Relaxed crystal structures

MgTi2N (P63/mmc), relaxed in r2SCAN:
{"group": "P6_3/mmc", "cell": {"a": 3.054, "c": 14.475}, "sites": [["Ti", "4f", "1/3", "2/3", 0.0756], ["Mg", "2d", "1/3", "2/3", 0.75], ["N", "2a", 0, 0, 0]]}

MgTi4N2 (R-3m), relaxed in r2SCAN:
{"group": "R-3m", "cell": {"a": 3.021, "c": 36.154}, "sites": [["Mg", "3a", 0, 0, 0], ["Ti", "6c", 0, 0, 0.2632], ["Ti", "6c", 0, 0, 0.133], ["N", "6c", 0, 0, 0.4342]]}

MgTi6N3 (R-3m), relaxed in r2SCAN:
{"group": "R-3m", "cell": {"a": 3.006, "c": 50.603}, "sites": [["Mg", "3a", 0, 0, 0], ["Ti", "6c", 0, 0, 0.2832], ["Ti", "6c", 0, 0, 0.0955], ["Ti", "6c", 0, 0, 0.1898], ["N", "6c", 0, 0, 0.4057], ["N", "3b", 0, 0, 0.5]]}

MgTi4N2 (R3m), relaxed in r2SCAN:
{"group": "R3m", "cell": {"a": 3.026, "c": 36.178}, "sites": [["Mg", "3a", 0, 0, 0], ["Ti", "3a", 0, 0, 0.4034], ["Ti", "3a", 0, 0, 0.1325], ["Ti", "3a", 0, 0, 0.5337], ["Ti", "3a", 0, 0, 0.2628], ["N", "3a", 0, 0, 0.7673], ["N", "3a", 0, 0, 0.8988]]}

Ti7N3 (R-3m), relaxed in r2SCAN:
{"group": "R-3m", "cell": {"a": 2.978, "c": 50.293}, "sites": [["Ti", "3a", 0, 0, 0], ["Ti", "6c", 0, 0, 0.2855], ["Ti", "6c", 0, 0, 0.095], ["Ti", "6c", 0, 0, 0.1902], ["N", "6c", 0, 0, 0.4049], ["N", "3b", 0, 0, 0.5]]}

Ti7N3 (R3m), relaxed in r2SCAN:
{"group": "R3m", "cell": {"a": 2.983, "c": 50.153}, "sites": [["Ti", "3a", 0, 0, 0], ["Ti", "3a", 0, 0, 0.7141], ["Ti", "3a", 0, 0, 0.0946], ["Ti", "3a", 0, 0, 0.8103], ["Ti", "3a", 0, 0, 0.5234], ["Ti", "3a", 0, 0, 0.9056], ["Ti", "3a", 0, 0, 0.6193], ["N", "3a", 0, 0, 0.4048], ["N", "3a", 0, 0, 0.167], ["N", "3a", 0, 0, 0.2619]]}
